Relaxed crystal structures

VW7 (Im-3m), relaxed in r2SCAN:
{"group": "Im-3m", "cell": {"a": 6.296}, "sites": [["V", "2a", 0, 0, 0], ["W", "6b", 0, 0.5, 0.5], ["W", "8c", 0.25, 0.25, 0.25]]}

VW4 (R-3m), relaxed in r2SCAN:
{"group": "R-3m", "cell": {"a": 4.432, "c": 13.55}, "sites": [["V", "3a", 0, 0, 0], ["W", "6c", 0, 0, 0.2003], ["W", "6c", 0, 0, 0.3991]]}

VW3 (Pm-3n), relaxed in r2SCAN:
{"group": "Pm-3n", "cell": {"a": 4.98}, "sites": [["V", "2a", 0, 0, 0], ["W", "6c", 0.25, 0, 0.5]]}

W (Pm-3n), relaxed in r2SCAN:
{"group": "Pm-3n", "cell": {"a": 5.054}, "sites": [["W", "2a", 0, 0, 0], ["W", "6c", 0.25, 0, 0.5]]}

W3Mo (Pm-3n), relaxed in r2SCAN:
{"group": "Pm-3n", "cell": {"a": 5.047}, "sites": [["Mo", "2a", 0, 0, 0], ["W", "6c", 0.25, 0, 0.5]]}

V3W (Pm-3n), relaxed in r2SCAN:
{"group": "Pm-3n", "cell": {"a": 4.841}, "sites": [["W", "2a", 0, 0, 0], ["V", "6c", 0.25, 0, 0.5]]}

V2Mo (I4/mmm), relaxed in r2SCAN:
{"group": "I4/mmm", "cell": {"a": 3.034, "c": 9.085}, "sites": [["Mo", "2a", 0, 0, 0], ["V", "4e", 0, 0, 0.3339]]}

V2Mo (P-3m1), no spin, relaxed in r2SCAN:
{"group": "P-3m1", "cell": {"a": 4.222, "c": 2.722}, "sites": [["Mo", "1a", 0, 0, 0], ["V", "2d", "1/3", "2/3", 0.3144]]}

V2Mo (P-3m1), relaxed in r2SCAN:
{"group": "P-3m1", "cell": {"a": 4.222, "c": 2.722}, "sites": [["Mo", "1a", 0, 0, 0], ["V", "2d", "1/3", "2/3", 0.3144]]}

V4Mo (R-3m), relaxed in r2SCAN:
{"group": "R-3m", "cell": {"a": 4.259, "c": 13.147}, "sites": [["Mo", "3a", 0, 0, 0], ["V", "6c", 0, 0, 0.196], ["V", "6c", 0, 0, 0.4007]]}

V2W (Fd-3m), relaxed in r2SCAN:
{"group": "Fd-3m", "origin": 2, "cell": {"a": 6.961}, "sites": [["W", "8a", 0.125, 0.125, 0.125], ["V", "16d", 0.5, 0.5, 0.5]]}
